Relaxed structures from a DFT study of the aqueous cleavage of the Hf-O bond of HfF3-OSi(OH)3 (a cluster model of a silicate of Hf) by F⁻; 3 further explicit waters

They can include metastable forms and fragments. Learned potentials proposed many of the starting structures.

The reactants' complex (4 F, 9 H, 1 Hf, 7 O and 1 Si atoms, charge -1, singlet), relaxed in B3LYP-D4 in a continuum of water:
22
pbc="F F F"
O -0.648 -2.215 1.356
Si -1.264 -1.697 -0.08
O -0.384 -2.255 -1.348
O -2.738 -2.423 -0.12
O -1.352 -0.086 -0.129
Hf -0.93 1.887 -0.15
F -2.254 2.449 1.224
F -2.088 2.377 -1.688
F 0.016 3.665 -0.137
F 1.828 -0.877 -1.346
O 1.788 -0.867 1.229
O 0.505 1.412 1.539
O 0.74 1.339 -1.533
H 0.252 -1.861 1.531
H 0.488 -1.787 -1.46
H -3.312 -2.239 -0.878
H 2.642 -1.026 1.659
H 1.944 -0.908 0.24
H 1.099 2.111 1.854
H 1.048 0.567 1.479
H 1.214 0.427 -1.481
H 1.405 2.005 -1.764

The products' complex (4 F, 9 H, 1 Hf, 7 O and 1 Si atoms, charge -1, singlet), relaxed in B3LYP-D4 in a continuum of water:
22
pbc="F F F"
O 2.031 -1.384 -1.089
Si 0.584 -2.077 -1.407
O 0.787 -3.156 -2.616
O -0.502 -0.946 -1.942
O -0.088 -2.771 -0.108
Hf -0.105 0.782 1.959
F 0.374 2.746 1.633
F 0.824 0.756 3.719
F 1.608 0.213 1
F -1.85 1.346 2.768
O -1.059 1.01 -0.083
O -0.348 3.49 -0.863
O -0.71 -1.19 1.874
H 2.023 -0.767 -0.32
H 1.496 -3.813 -2.552
H -0.276 -0.436 -2.736
H -0.901 1.882 -0.534
H -0.921 0.303 -0.759
H -0.009 3.508 0.058
H -1.055 4.153 -0.888
H -0.325 -2.183 0.681
H -1.577 -1.467 2.204

An intermediate (4 F, 9 H, 1 Hf, 7 O and 1 Si atoms, charge -1, singlet), relaxed in B3LYP-D4 in a continuum of water:
22
pbc="F F F"
O -0.761 1.955 -1.488
Si -1.408 0.442 -1.4
O -2.933 0.522 -2.01
O -0.561 -0.594 -2.364
O -1.477 -0.079 0.116
Hf -0.968 -0.661 2.003
F 0.388 0.879 2.127
F -2.162 -2.277 1.897
F -2.328 0.409 2.986
F -0.119 -1.435 3.666
O 0.673 -1.877 0.989
O 1.593 1.801 -0.05
O 1.893 -0.701 -1.058
H 0.105 2.06 -1.03
H -3.045 0.82 -2.924
H 0.366 -0.741 -2.074
H 1.18 -1.484 0.219
H 2.766 -1.003 -1.35
H 2.246 2.499 0.105
H 1.229 1.553 0.834
H 1.322 -2.322 1.556
H 2.001 0.233 -0.748

An intermediate (4 F, 9 H, 1 Hf, 7 O and 1 Si atoms, charge -1, singlet), relaxed in B3LYP-D4 in a continuum of water:
22
pbc="F F F"
O 0.659 1.568 -1.938
Si 1.159 0.127 -1.383
O 2.434 0.194 -0.383
O 1.462 -0.718 -2.748
O -0.057 -0.593 -0.485
Hf -0.407 -0.965 1.784
F -0.34 -2.925 1.384
F -2.373 -0.957 1.229
F -0.779 -1.216 3.712
F -0.483 1.069 1.892
O 1.655 -0.824 1.897
O -0.38 3.039 0.05
O -2.443 -0.943 -1.468
H 0.286 2.187 -1.252
H 2.264 -0.174 0.54
H 1.891 -1.583 -2.671
H -0.426 2.384 0.784
H 2.195 -1.606 2.086
H 0.215 3.735 0.368
H -0.938 -0.712 -0.973
H -2.817 -0.148 -1.88
H -2.776 -0.939 -0.546

A reactant or product on its own (3 F, 3 H, 1 Hf, 4 O and 1 Si atoms, singlet), relaxed in B3LYP-D4 in a continuum of water:
12
pbc="F F F"
O -1.074 1.749 0.875
Si 0.309 0.904 0.646
O 1.384 1.91 -0.067
O 1.001 0.408 2.047
O -0.088 -0.357 -0.285
Hf -0.691 -1.782 -1.468
F -2.541 -2.209 -1.04
F -0.577 -1.147 -3.302
F 0.456 -3.336 -1.223
H -1.05 2.538 1.436
H 2.301 1.616 -0.176
H 0.572 -0.295 2.557

A reactant or product on its own (4 F and 1 Hf atoms, singlet), relaxed in B3LYP-D4 in a continuum of water:
5
pbc="F F F"
F 1.712 -0.901 0.143
Hf 0.007 0.009 -0.002
F -0.271 0.598 -1.826
F -0.053 1.528 1.202
F -1.395 -1.234 0.483
